Relaxed structures from a DFT study of these cases:
- Ti on In's site with added H near the interface of amorphous HfO2 on amorphous In3GaZn2O8
- Ti on In's site near the interface of amorphous HfO2 on amorphous In3GaZn2O8

They can include metastable forms and reference structures, such as a clean host or a free molecule. Learned potentials proposed many of the starting structures, and made any amorphous part.

A periodic cell (Ga10Hf40In29O160TiZn20, charge -3), relaxed in r2SCAN:
260
Lattice="11 0 0 0 11 0 0 0 26.6804" pbc="T T T"
In 1.735 9.236 0.241
O 4.343 5.73 0.302
O 5.085 10.995 0.441
Ga 0.811 4.092 0.735
O 3.494 8.252 0.683
O 10.456 5.375 0.857
In 9.598 1.834 0.969
Zn 5.125 1.856 1.083
O 0.435 7.743 1.088
O 7.005 5.281 1.41
Zn 6.894 7.354 1.386
O 8.841 7.349 1.509
O 7.363 9.696 1.464
In 9.57 9.393 1.789
O 0.665 10.226 1.804
In 1.886 0.97 1.919
O 0.571 2.601 1.874
O 1.934 5.078 1.934
In 4.892 9.517 1.935
In 3.668 6.504 2.103
In 8.887 5.265 2.344
O 3.588 2.169 2.375
Ga 0.748 6.465 2.424
Zn 7.233 0.384 2.457
O 9.222 0.395 2.491
O 6.45 2.25 2.517
Zn 5.967 4.101 2.512
O 9.141 3.196 2.741
O 5.405 7.608 2.71
O 3.129 10.43 2.815
Zn 3.038 3.797 3.272
O 2.126 7.38 3.282
O 4.605 5.025 3.444
O 10.498 5.93 3.649
In 1.492 9.304 3.598
O 5.742 10.675 3.583
Zn 4.209 0.86 3.814
O 10.253 9.06 3.848
Zn 7.786 2.477 4.01
In 10.995 3.34 4.007
O 7.862 5.6 4.231
O 0.654 1.25 4.271
In 9.923 0.069 4.578
In 5.791 6.586 4.639
O 1.851 4.015 4.726
In 9.263 7.375 4.721
O 7.3 8.1 4.872
O 7.979 0.698 4.962
In 6.63 9.926 5.374
O 3.508 1.351 5.49
O 9.726 3.62 5.624
O 3.844 6.944 5.566
O 1.899 9.624 5.592
O 7.004 3.128 5.708
Ga 8.066 4.676 5.886
In 1.545 0.946 6.202
In 2.579 5.318 6.18
Ga 3.271 8.523 6.295
O 6.324 5.575 6.396
O 4.739 9.686 6.411
O 9.938 7.909 6.614
O 10.652 10.885 6.58
Ga 4.295 0.44 6.894
Zn 5.474 3.654 6.886
In 7.604 1.455 6.976
Zn 0.485 9.031 7.078
O 7.413 10.383 7.27
O 0.95 5.373 7.43
O 5.548 1.631 7.472
O 3.825 4.347 7.497
O 8.825 5.267 7.502
In 10.555 3.856 7.651
O 2.182 8.023 7.707
O 2.786 0.259 7.923
O 0.853 2.131 7.91
Ga 9.166 7 7.976
O 9.069 2.313 8.114
Zn 6.236 6.177 8.187
In 10.316 0.55 8.567
O 7.551 7.531 8.8
O 6.288 4.241 8.897
Zn 1.408 6.585 8.873
O 0.49 9.749 9.036
In 6.993 9.618 9.135
Zn 2.159 1.848 9.332
O 10.46 7.054 9.346
In 2.735 9.687 9.403
Zn 5.415 1.336 9.469
In 4.274 4.499 9.568
O 5.071 10.419 9.717
O 7.267 1.409 9.795
In 8.007 3.449 9.784
O 10.04 4.262 9.836
O 5.075 6.703 9.784
O 8.973 10.086 9.76
O 3.967 2.463 9.889
O 2.669 5.69 10.174
Ga 10.363 8.84 10.261
O 10.425 1.205 10.529
O 2.39 0.378 10.756
Ga 9.789 5.921 10.823
Ti 3.521 7.48 10.818
O 1.633 7.776 10.895
In 6.877 7.048 11.029
O 1.668 2.982 11.187
O 7.973 5.297 11.204
In 8.496 0.649 11.266
O 9.135 7.672 11.331
O 6.698 9.092 11.283
In 10.643 3.033 11.62
Ga 5.162 10.091 11.648
Zn 0.77 0.321 11.753
In 3.539 1.902 11.931
O 8.553 2.748 11.851
O 3.67 8.972 11.963
O 10.86 9.592 12.022
O 4.025 4.062 12.112
In 2.045 4.867 12.054
O 10.884 5.278 12.204
O 5.434 0.874 12.294
O 5.294 6.756 12.519
In 1.365 8.326 12.896
Zn 8.101 4.274 12.951
O 10.877 1.423 13.136
In 9.095 8.793 13.097
O 8.153 10.751 13.078
Ga 4.989 5.102 13.233
O 2.662 0.977 13.618
O 2.185 6.424 13.562
O 6.413 4.104 13.787
O 5.297 9.865 13.797
O 1.209 3.871 13.94
O 10.66 7.564 13.969
Zn 5.817 7.989 13.96
O 7.692 7.691 14.078
Hf 6.393 0.45 14.244
Zn 3.429 10.333 14.345
O 9.27 4.669 14.434
Hf 0.123 5.641 14.409
Zn 9.78 0.69 14.631
Hf 1.196 2.008 14.67
O 2.262 8.758 14.778
O 4.343 5.291 15
O 5.218 1.951 15.108
O 8.105 0.424 15.429
Hf 3.128 6.922 15.425
O 0.474 10.915 15.396
Zn 8.361 6.711 15.533
O 10.422 2.403 15.651
O 4.888 7.959 15.694
Hf 5.843 3.912 15.757
O 1.559 5.776 16.019
O 2.463 2.381 16.231
O 5.884 10.809 16.235
O 10.068 5.985 16.292
O 3.135 10.736 16.31
O 7.515 2.817 16.365
Hf 9.295 3.88 16.401
O 6.978 5.47 16.359
Hf 1.384 9.742 16.662
Hf 4.348 1.234 16.85
O 7.657 7.955 17.036
Hf 5.822 8.942 17.184
Hf 7.793 0.928 17.33
O 4.676 3.428 17.338
O 2.526 7.815 17.355
O 10.823 8.314 17.393
O 0.12 4.082 17.621
Hf 0.647 6.442 17.724
O 9.49 10.694 17.666
Hf 2.008 3.33 17.903
O 8.631 4.649 18.198
O 5.948 1.3 18.335
O 9.237 2.071 18.277
Hf 7.101 6.032 18.323
Hf 9.046 8.822 18.326
O 5.325 7.407 18.434
O 4.502 9.905 18.53
O 7.236 10.035 18.531
O 1.303 10.677 18.481
O 3.364 1.91 18.677
O 2.191 5.161 18.774
O 0.902 2.132 19.13
Hf 10.492 0.564 19.234
O 5.979 4.847 19.321
Hf 3.596 8.152 19.344
Hf 5.24 3.03 19.435
Hf 10.036 3.67 19.435
O 10.676 5.864 19.519
O 8.364 7.195 19.476
O 1.466 7.707 19.747
O 10.007 9.491 20.002
Hf 5.907 10.717 20.031
Hf 2.505 0.681 20.078
O 6.83 2.485 20.5
O 4.523 1.057 20.718
O 9.826 1.932 20.714
O 8.699 4.515 20.709
Hf 1.524 5.769 20.663
O 3.622 6.609 20.665
O 2.729 9.703 20.715
O 5.115 9.063 20.925
O 0.649 0.179 21.007
O 0.468 3.995 21.048
O 4.273 3.717 21.123
Hf 9.295 6.35 21.143
Hf 0.706 9.077 21.191
O 7.354 10.698 21.367
O 2.295 1.94 21.698
O 0.098 6.979 21.892
Hf 7.492 3.512 22.001
Hf 0.311 2.143 22.087
O 8.033 7.625 22.069
Hf 4.399 5.514 22.215
O 6.408 5.226 22.363
O 2.26 5.639 22.542
Hf 4.146 2.169 22.634
Hf 3.915 9.139 22.578
Hf 8.22 9.543 22.637
O 1.97 8.566 22.807
O 10.235 9.4 22.781
O 4.171 0.046 23.084
O 8.848 5.367 23.056
O 6.183 2.376 23.222
O 8.913 2.622 23.253
O 4.814 7.372 23.262
O 4.039 4.069 23.611
O 0.602 0.68 23.707
O 0.439 3.264 23.798
Hf 7.255 6.612 23.797
Hf 1.344 6.879 23.83
O 7.277 8.676 24.227
O 8.631 10.941 24.196
O 3.213 1.862 24.529
Hf 9.724 4.217 24.541
Hf 7.532 1.706 24.647
Hf 10.498 10.256 24.69
O 3.766 9.205 24.827
O 6.136 0.195 24.855
O 10.931 5.909 24.886
O 5.763 5.789 24.98
O 2.802 6.312 25.033
Hf 4.124 0.135 25.229
O 0.576 8.505 25.215
Hf 1.16 1.9 25.261
O 8.016 3.534 25.433
O 8.411 6.279 25.447
Hf 3.856 4.299 25.589
Hf 4.491 7.379 25.585
Hf 7.259 9.927 26.073
O 10.831 0.578 26.172
O 10.578 3.114 26.166
O 9.268 9.168 26.188
O 5.286 3.114 26.309
O 2.149 3.52 26.26
Zn 6.732 4.662 26.305
O 2.378 0.316 26.443
Hf 10.022 7.12 26.351
O 6.072 8.27 26.504
O 7.942 0.973 26.567

A periodic cell (Ga10Hf40In29O160TiZn20, charge +1), relaxed in r2SCAN:
260
Lattice="11 0 0 0 11 0 0 0 26.6804" pbc="T T T"
O 4.342 5.766 0.335
In 1.715 9.261 0.263
O 5.05 0.044 0.52
O 3.47 8.282 0.726
Ga 0.831 4.101 0.755
O 10.502 5.412 0.927
In 9.625 1.852 0.962
Zn 5.052 1.907 1.092
O 0.398 7.804 1.134
O 7.006 5.323 1.43
Zn 6.895 7.406 1.423
O 7.401 9.68 1.476
O 8.843 7.362 1.581
In 9.591 9.411 1.796
In 1.884 0.973 1.945
O 0.578 2.624 1.926
O 0.676 10.243 1.89
O 1.936 5.078 1.985
In 4.858 9.529 1.952
In 3.649 6.534 2.119
Zn 7.203 0.459 2.241
O 3.557 2.183 2.425
Zn 5.911 4.146 2.442
In 8.876 5.285 2.357
Ga 0.721 6.472 2.416
O 9.212 0.427 2.488
O 6.422 2.307 2.507
O 9.137 3.22 2.783
O 5.382 7.635 2.765
O 3.111 10.433 2.918
Zn 3.014 3.827 3.29
O 2.099 7.369 3.303
O 4.596 5.041 3.47
O 5.766 10.75 3.523
O 10.491 5.954 3.68
In 1.502 9.281 3.673
Zn 4.21 0.876 3.833
O 10.238 9.107 3.895
Zn 7.727 2.465 3.977
In 10.983 3.387 4.001
O 0.648 1.289 4.297
O 7.876 5.638 4.267
In 9.912 0.137 4.526
In 5.772 6.591 4.663
In 9.229 7.397 4.69
O 1.841 3.984 4.781
O 7.276 8.119 4.89
O 7.984 0.727 4.959
In 6.618 9.974 5.283
O 3.463 1.351 5.496
O 3.819 6.929 5.628
O 7.029 3.131 5.701
O 9.781 3.686 5.659
O 1.821 9.389 5.729
Ga 8.081 4.674 5.885
In 1.515 1.083 6.234
In 2.582 5.298 6.206
O 4.73 9.734 6.314
O 6.302 5.555 6.402
Ga 3.329 8.502 6.434
O 10.624 10.995 6.544
O 9.901 7.907 6.594
Ga 4.246 0.434 6.898
Zn 5.468 3.641 6.854
In 7.599 1.452 6.97
Zn 0.333 9.143 7.009
O 7.402 10.377 7.186
O 5.533 1.62 7.418
O 3.808 4.286 7.504
O 8.801 5.281 7.516
O 0.999 5.51 7.499
In 10.579 3.947 7.676
O 2.733 0.27 7.926
O 0.837 2.202 7.937
Ga 9.156 7.009 7.974
O 9.06 2.344 8.089
O 2.766 8.092 8.135
Zn 6.288 6.098 8.221
In 10.295 0.59 8.552
O 7.517 7.518 8.782
O 6.266 4.194 8.886
O 0.475 9.709 8.925
Zn 1.518 6.705 8.965
In 6.968 9.617 9.031
O 10.456 7.061 9.34
Zn 5.396 1.301 9.409
Zn 2.133 1.831 9.36
In 2.679 9.704 9.499
In 4.254 4.429 9.567
O 8.962 10.079 9.643
O 5.001 10.366 9.599
O 7.255 1.313 9.704
In 7.987 3.403 9.756
O 10.027 4.241 9.82
O 3.955 2.402 9.894
O 5.084 6.617 9.95
Ga 10.299 8.848 10.177
O 2.688 5.631 10.259
O 10.389 1.145 10.529
O 1.831 7.904 10.715
O 2.373 0.314 10.791
Ga 9.769 5.895 10.796
In 6.945 7.087 11.055
In 8.438 0.58 11.238
O 1.626 2.877 11.164
O 7.956 5.274 11.176
Ti 3.699 7.131 11.204
O 6.8 9.162 11.182
O 9.11 7.653 11.307
O 3.882 8.898 11.507
In 10.584 2.982 11.595
Ga 5.271 10.125 11.571
Zn 0.748 0.318 11.8
O 8.486 2.7 11.784
In 3.578 1.864 11.942
O 10.846 9.553 11.921
O 4.039 4.012 12.103
In 2.01 4.706 12.082
O 5.498 0.89 12.229
O 10.877 5.25 12.166
O 5.305 6.753 12.529
In 1.323 8.241 12.738
Zn 7.991 4.204 12.908
O 2.723 6.555 12.997
O 10.838 1.426 13.132
In 9.116 8.778 13.08
O 8.17 10.717 13.083
Ga 4.91 5.09 13.282
O 2.637 0.981 13.589
O 5.227 9.857 13.66
O 6.35 4.12 13.819
O 10.695 7.478 13.833
O 1.19 3.89 13.933
O 7.697 7.64 14.006
Zn 5.845 8.035 13.982
Hf 6.356 0.439 14.262
Zn 3.386 10.348 14.344
O 9.171 4.552 14.4
Hf 10.934 5.546 14.36
Zn 9.749 0.67 14.646
O 2.283 8.721 14.55
Hf 1.162 1.98 14.69
O 4.269 5.302 15.021
O 5.186 1.929 15.109
O 8.057 0.447 15.43
Hf 3.14 7.023 15.376
O 0.465 10.899 15.368
O 10.405 2.394 15.64
Zn 8.248 6.714 15.562
O 4.907 7.982 15.68
Hf 5.784 3.909 15.796
O 1.462 5.932 15.755
O 2.435 2.339 16.228
O 9.973 5.948 16.225
O 5.816 10.754 16.171
O 3.093 10.682 16.284
O 7.455 2.821 16.393
Hf 9.245 3.844 16.426
O 6.904 5.476 16.388
Hf 1.334 9.742 16.717
Hf 4.309 1.185 16.858
O 7.651 7.966 17.034
O 2.47 7.836 17.23
Hf 5.819 8.946 17.217
Hf 7.789 0.943 17.35
O 4.589 3.419 17.35
O 10.788 8.286 17.378
O 0.149 4.122 17.556
Hf 0.629 6.399 17.613
O 9.484 10.708 17.677
Hf 2.042 3.325 17.902
O 9.244 2.114 18.237
O 8.636 4.677 18.196
O 5.93 1.289 18.312
Hf 9.043 8.826 18.346
Hf 7.079 6.031 18.353
O 5.309 7.409 18.44
O 4.492 9.929 18.525
O 7.222 10.049 18.525
O 1.277 10.691 18.483
O 3.352 1.869 18.678
O 2.178 5.21 18.685
O 0.892 2.168 19.122
Hf 10.48 0.596 19.245
O 5.979 4.814 19.326
Hf 10.063 3.714 19.425
Hf 3.635 8.183 19.425
Hf 5.227 3.007 19.45
O 10.689 5.905 19.481
O 8.341 7.212 19.492
O 1.526 7.763 19.758
O 10.015 9.504 20.005
Hf 5.898 10.73 20.045
Hf 2.493 0.704 20.121
O 6.827 2.441 20.496
Hf 1.538 5.813 20.625
O 3.644 6.574 20.649
O 4.514 1.064 20.738
O 9.816 1.983 20.703
O 8.71 4.53 20.713
O 2.72 9.751 20.764
O 5.072 9.054 20.912
O 0.623 0.216 21.016
O 0.483 4.029 21.033
O 4.286 3.708 21.143
Hf 9.301 6.371 21.14
Hf 0.705 9.1 21.205
O 7.327 10.671 21.391
O 2.29 1.959 21.732
O 0.109 7.007 21.869
Hf 7.5 3.492 21.983
Hf 0.301 2.181 22.093
O 8.034 7.631 22.092
Hf 4.402 5.511 22.229
O 6.418 5.212 22.383
O 2.26 5.66 22.527
Hf 3.902 9.162 22.618
Hf 4.15 2.176 22.664
Hf 8.211 9.543 22.671
O 1.964 8.584 22.836
O 10.226 9.418 22.804
O 4.195 0.062 23.124
O 8.871 5.387 23.074
O 6.195 2.377 23.248
O 8.909 2.63 23.272
O 4.801 7.387 23.274
O 4.035 4.074 23.634
O 0.596 0.701 23.726
O 0.438 3.284 23.821
Hf 7.267 6.599 23.802
Hf 1.351 6.878 23.828
O 7.277 8.66 24.268
O 8.616 10.936 24.258
O 3.213 1.863 24.57
Hf 9.721 4.234 24.55
Hf 7.528 1.722 24.678
Hf 10.51 10.271 24.697
O 6.134 0.208 24.927
O 10.937 5.926 24.917
O 3.75 9.222 24.862
O 5.761 5.814 25.001
O 2.805 6.319 25.051
O 0.582 8.52 25.244
Hf 4.126 0.146 25.27
Hf 1.168 1.922 25.269
O 8.041 3.526 25.486
O 8.413 6.268 25.489
Hf 3.856 4.333 25.607
Hf 4.489 7.397 25.595
Hf 7.284 9.908 26.075
O 10.839 0.595 26.203
O 10.597 3.149 26.207
O 9.287 9.169 26.222
O 2.17 3.523 26.301
Zn 6.763 4.705 26.307
O 5.294 3.173 26.362
Hf 10.029 7.13 26.363
O 2.376 0.324 26.505
O 7.928 0.983 26.648
O 6.038 8.313 26.56

A periodic cell (Ga10Hf40In29O160TiZn20, charge +1), relaxed in r2SCAN:
260
Lattice="11 0 0 0 11 0 0 0 26.6804" pbc="T T T"
O 4.344 5.756 0.333
In 1.718 9.261 0.265
O 5.06 0.027 0.516
Ga 0.835 4.096 0.749
O 3.471 8.275 0.725
O 10.504 5.406 0.919
In 9.624 1.849 0.953
Zn 5.052 1.891 1.088
O 0.397 7.799 1.132
O 7.004 5.312 1.426
Zn 6.896 7.398 1.426
O 7.406 9.671 1.477
O 8.844 7.352 1.586
In 9.599 9.401 1.789
O 0.577 2.625 1.92
O 0.683 10.235 1.894
In 1.878 0.971 1.971
O 1.938 5.068 1.985
In 4.857 9.52 1.957
In 3.65 6.524 2.117
Zn 7.205 0.44 2.259
In 8.877 5.27 2.346
O 3.562 2.175 2.428
Zn 5.911 4.134 2.442
Ga 0.722 6.465 2.411
O 9.219 0.42 2.473
O 6.423 2.293 2.501
O 9.139 3.209 2.779
O 5.381 7.623 2.764
O 3.116 10.426 2.925
Zn 3.018 3.818 3.297
O 2.101 7.358 3.3
O 4.597 5.032 3.469
O 5.769 10.731 3.534
O 10.495 5.932 3.672
In 1.512 9.269 3.68
Zn 4.22 0.868 3.838
O 10.243 9.1 3.888
Zn 7.727 2.455 3.966
In 10.991 3.394 3.996
O 0.677 1.288 4.269
O 7.875 5.625 4.255
In 9.927 0.143 4.499
In 5.764 6.579 4.667
In 9.222 7.387 4.663
O 1.85 3.976 4.794
O 7.987 0.708 4.938
O 7.268 8.101 4.891
In 6.624 9.957 5.301
O 3.482 1.356 5.503
O 3.819 6.925 5.643
O 7.035 3.113 5.69
O 9.788 3.673 5.657
O 1.832 9.374 5.737
Ga 8.082 4.66 5.871
In 1.524 1.101 6.227
In 2.596 5.288 6.224
O 4.734 9.73 6.326
O 6.296 5.524 6.394
O 10.619 0.03 6.508
Ga 3.335 8.494 6.464
O 9.889 7.905 6.56
Ga 4.261 0.433 6.907
In 7.623 1.438 6.945
Zn 5.479 3.616 6.876
Zn 0.294 9.164 6.954
O 7.444 10.364 7.195
O 5.562 1.603 7.43
O 3.82 4.283 7.534
O 8.789 5.286 7.495
O 1.026 5.498 7.525
In 10.58 3.953 7.675
O 2.746 0.289 7.927
O 0.845 2.212 7.929
Ga 9.143 7.026 7.952
O 9.062 2.329 8.092
Zn 6.369 6.046 8.218
O 2.801 8.075 8.177
In 10.3 0.574 8.553
O 7.517 7.53 8.781
O 0.488 9.76 8.83
O 6.292 4.141 8.881
Zn 1.494 6.74 8.975
In 7.037 9.671 9.077
Zn 2.15 1.835 9.343
O 10.421 7.01 9.289
Zn 5.428 1.305 9.43
In 2.638 9.713 9.484
In 4.27 4.441 9.583
O 5.01 10.373 9.607
O 7.294 1.212 9.723
O 9.053 10.022 9.716
In 8.005 3.352 9.76
O 10.041 4.221 9.811
O 3.976 2.411 9.888
O 5.181 6.52 9.985
Ga 10.511 8.803 10.236
O 2.721 5.766 10.306
O 10.449 1.162 10.523
O 1.347 8.09 10.677
O 2.381 0.321 10.799
Ga 9.804 5.888 10.776
In 7.054 7.094 11.029
O 1.665 2.921 11.156
O 7.994 5.26 11.179
O 6.761 9.13 11.197
In 8.533 0.54 11.262
Ti 3.872 7.035 11.272
O 9.193 7.644 11.336
O 3.796 8.812 11.362
Ga 5.216 10.1 11.542
In 10.607 2.996 11.577
O 8.499 2.678 11.772
Zn 0.78 0.346 11.854
In 3.57 1.881 11.931
O 4.065 4.064 12.064
In 2.021 4.74 12.101
O 10.788 9.675 12.087
O 5.45 0.875 12.228
O 10.892 5.231 12.168
O 5.364 6.74 12.546
In 1.297 8.265 12.749
Zn 8.02 4.182 12.904
O 2.749 6.598 12.98
O 10.82 1.486 13.144
In 9.123 8.788 13.102
O 8.102 10.713 13.093
Ga 4.954 5.065 13.296
O 2.61 0.989 13.574
O 5.158 9.827 13.594
O 6.378 4.088 13.826
O 1.227 3.909 13.948
O 10.702 7.457 13.86
O 7.707 7.652 14.024
Zn 5.869 8.06 13.996
Hf 6.331 0.416 14.231
Zn 3.357 10.358 14.344
O 9.169 4.558 14.412
Hf 10.938 5.542 14.376
O 2.267 8.721 14.569
Zn 9.738 0.696 14.654
Hf 1.157 2 14.698
O 4.278 5.299 15.008
O 5.194 1.926 15.11
O 8.035 0.479 15.426
Hf 3.143 7.028 15.382
O 0.454 10.916 15.369
Zn 8.259 6.708 15.568
O 10.41 2.41 15.655
O 4.913 7.972 15.676
Hf 5.793 3.901 15.809
O 1.472 5.932 15.77
O 5.782 10.713 16.121
O 2.443 2.343 16.23
O 9.98 5.945 16.242
O 3.076 10.688 16.279
O 7.457 2.833 16.418
Hf 9.247 3.854 16.442
O 6.908 5.475 16.391
Hf 1.319 9.745 16.708
Hf 4.306 1.176 16.849
O 7.654 7.961 17.037
O 2.484 7.838 17.241
Hf 5.823 8.942 17.216
Hf 7.798 0.953 17.351
O 4.59 3.42 17.353
O 10.791 8.285 17.377
O 0.155 4.123 17.568
Hf 0.638 6.401 17.629
O 9.489 10.706 17.672
Hf 2.048 3.324 17.907
O 9.252 2.114 18.24
O 8.638 4.678 18.21
O 5.93 1.279 18.29
Hf 9.044 8.824 18.344
Hf 7.079 6.031 18.358
O 5.308 7.401 18.435
O 4.493 9.925 18.517
O 7.223 10.05 18.512
O 1.278 10.686 18.48
O 3.357 1.86 18.673
O 2.186 5.207 18.693
O 0.9 2.162 19.125
Hf 10.485 0.591 19.245
O 5.982 4.807 19.328
Hf 5.23 2.998 19.446
Hf 10.071 3.711 19.433
Hf 3.627 8.176 19.41
O 10.691 5.898 19.488
O 8.343 7.212 19.494
O 1.519 7.753 19.748
O 10.017 9.502 20.002
Hf 5.901 10.723 20.041
Hf 2.497 0.695 20.116
O 6.833 2.428 20.483
Hf 1.54 5.807 20.632
O 4.519 1.057 20.731
O 9.823 1.976 20.704
O 8.717 4.524 20.722
O 3.642 6.579 20.651
O 2.721 9.739 20.753
O 5.077 9.052 20.905
O 0.629 0.208 21.015
O 0.492 4.022 21.035
O 4.291 3.701 21.137
Hf 9.301 6.367 21.146
Hf 0.706 9.093 21.202
O 7.334 10.664 21.382
O 2.296 1.95 21.727
O 0.112 7.002 21.871
Hf 7.498 3.481 21.976
Hf 0.309 2.171 22.094
O 8.032 7.627 22.091
Hf 4.406 5.505 22.226
O 6.422 5.204 22.38
O 2.264 5.656 22.53
Hf 3.907 9.151 22.611
Hf 4.153 2.167 22.662
Hf 8.212 9.539 22.67
O 1.968 8.578 22.831
O 10.227 9.411 22.801
O 4.195 0.052 23.118
O 8.874 5.39 23.077
O 6.196 2.368 23.241
O 8.908 2.627 23.267
O 4.809 7.38 23.27
O 4.038 4.066 23.628
O 0.601 0.693 23.726
O 0.441 3.275 23.819
Hf 7.265 6.596 23.802
Hf 1.355 6.876 23.83
O 7.277 8.658 24.267
O 8.619 10.933 24.252
Hf 9.725 4.226 24.545
O 3.216 1.854 24.565
Hf 7.529 1.715 24.675
Hf 10.511 10.264 24.696
O 6.134 0.203 24.922
O 10.937 5.921 24.913
O 3.753 9.212 24.858
O 5.76 5.804 24.998
O 2.808 6.314 25.05
O 0.585 8.515 25.243
Hf 4.127 0.136 25.267
Hf 1.173 1.911 25.272
O 8.045 3.52 25.484
O 8.409 6.267 25.491
Hf 3.862 4.326 25.603
Hf 4.491 7.391 25.597
Hf 7.281 9.904 26.078
O 10.842 0.585 26.203
O 10.6 3.141 26.202
O 9.287 9.162 26.219
O 2.173 3.519 26.293
Zn 6.765 4.696 26.303
O 5.295 3.161 26.358
Hf 10.03 7.123 26.359
O 2.381 0.322 26.508
O 7.93 0.976 26.639
O 6.043 8.302 26.56
